Relaxed structures: Au(111) on SiO2(100) (rutile structure)

The metal film is strained to fit the substrate, and the learned potential PET-MAD placed it. DFT then relaxed the substrate's upper half and the film's two nearest planes, with the rest of the film rigid.

The substrate's slab alone (64 O and 32 Si atoms), relaxed in r2SCAN+rVV10:
96
Lattice="-8.3508 2.6679 0 0 -10.6716 0 0 0 29.2623" pbc="T T F"
O -3.599 -9.339 5.5
O -7.774 -6.671 5.5
O -3.599 -6.671 5.5
O -7.774 -4.003 5.5
O -3.599 -4.003 5.5
O -7.774 -1.336 5.5
O -3.599 -1.336 5.5
O -7.774 1.332 5.5
Si -8.251 -8.005 6.406
Si -4.075 -8.005 6.406
Si -8.251 -5.337 6.406
Si -4.075 -5.337 6.406
Si -8.251 -2.669 6.406
Si -4.075 -2.669 6.406
Si -8.251 -0.002 6.406
Si -4.075 -0.002 6.406
O -0.924 -9.338 7.15
O -5.099 -6.67 7.15
O -0.924 -6.67 7.15
O -5.099 -4.002 7.15
O -0.924 -4.002 7.15
O -5.099 -1.335 7.15
O -0.924 -1.335 7.15
O -5.099 1.333 7.15
O -7.115 -8.004 7.694
O -2.939 -8.004 7.694
O -7.115 -5.336 7.694
O -2.939 -5.336 7.694
O -7.115 -2.668 7.694
O -2.939 -2.669 7.694
O -7.115 -0.001 7.694
O -2.939 -0.001 7.694
Si -2.08 -9.338 8.477
Si -6.255 -6.67 8.477
Si -2.08 -6.67 8.477
Si -6.255 -4.002 8.477
Si -2.08 -4.002 8.477
Si -6.255 -1.334 8.477
Si -2.08 -1.334 8.477
Si -6.255 1.334 8.477
O -5.452 -8.004 9.29
O -1.277 -8.004 9.29
O -5.452 -5.336 9.29
O -1.277 -5.336 9.29
O -5.452 -2.668 9.29
O -1.277 -2.668 9.29
O -5.452 0 9.29
O -1.277 0 9.29
O -3.361 -9.338 9.773
O -7.536 -6.67 9.773
O -3.361 -6.67 9.773
O -7.536 -4.002 9.773
O -3.361 -4.002 9.773
O -7.536 -1.334 9.773
O -3.361 -1.334 9.773
O -7.536 1.334 9.773
Si -8.345 -8.004 10.579
Si -4.17 -8.004 10.579
Si -8.345 -5.336 10.579
Si -4.17 -5.336 10.579
Si -8.345 -2.668 10.579
Si -4.17 -2.668 10.579
Si -8.345 0 10.579
Si -4.17 0 10.579
O -0.858 -9.338 11.358
O -5.034 -6.67 11.358
O -0.858 -6.67 11.358
O -5.034 -4.002 11.358
O -0.858 -4.002 11.357
O -5.034 -1.334 11.358
O -0.858 -1.334 11.358
O -5.034 1.334 11.358
O -7.193 -8.004 11.91
O -3.018 -8.004 11.91
O -7.193 -5.336 11.91
O -3.018 -5.336 11.91
O -7.193 -2.668 11.91
O -3.018 -2.668 11.91
O -7.193 0 11.91
O -3.018 0 11.91
Si -1.991 -9.338 12.65
Si -6.166 -6.67 12.65
Si -1.991 -6.67 12.65
Si -6.166 -4.002 12.65
Si -1.991 -4.002 12.65
Si -6.166 -1.334 12.65
Si -1.991 -1.334 12.65
Si -6.166 1.334 12.65
O -5.686 -8.004 13.554
O -1.511 -8.004 13.554
O -5.686 -5.336 13.554
O -1.511 -5.336 13.554
O -5.686 -2.668 13.554
O -1.511 -2.668 13.554
O -5.686 0 13.554
O -1.511 0 13.554

The strained film alone (48 Au atoms), relaxed in r2SCAN+rVV10:
48
Lattice="-8.3508 2.6679 0 0 -10.6716 0 0 0 29.2623" pbc="T T F"
Au -2.26 -7.98 15.931
Au -5.043 -7.091 15.931
Au -7.827 -6.201 15.931
Au -0.172 -5.979 15.931
Au -2.955 -5.09 15.931
Au -5.739 -4.2 15.931
Au -0.868 -3.089 15.931
Au -3.651 -2.199 15.931
Au -6.435 -1.31 15.931
Au -1.564 -0.199 15.931
Au -4.347 0.691 15.931
Au -7.131 1.58 15.931
Au -1.123 -9.232 18.265
Au -3.907 -8.342 18.265
Au -6.69 -7.453 18.265
Au -1.819 -6.341 18.265
Au -4.603 -5.452 18.265
Au -7.386 -4.563 18.265
Au -2.515 -3.451 18.265
Au -5.299 -2.562 18.265
Au -8.082 -1.673 18.265
Au -0.427 -1.45 18.265
Au -3.211 -0.561 18.265
Au -5.995 0.328 18.265
Au -2.76 -9.585 20.572
Au -5.544 -8.696 20.572
Au -8.328 -7.807 20.572
Au -0.673 -7.584 20.572
Au -3.456 -6.695 20.572
Au -6.24 -5.806 20.572
Au -1.368 -4.694 20.572
Au -4.152 -3.805 20.572
Au -6.936 -2.915 20.572
Au -2.064 -1.804 20.572
Au -4.848 -0.915 20.572
Au -7.632 -0.025 20.572
Au -2.296 -7.955 22.94
Au -5.08 -7.066 22.94
Au -7.864 -6.176 22.94
Au -0.209 -5.954 22.94
Au -2.992 -5.065 22.94
Au -5.776 -4.175 22.94
Au -0.905 -3.064 22.94
Au -3.688 -2.174 22.94
Au -6.472 -1.285 22.94
Au -1.6 -0.173 22.94
Au -4.384 0.716 22.94
Au -7.168 1.605 22.94
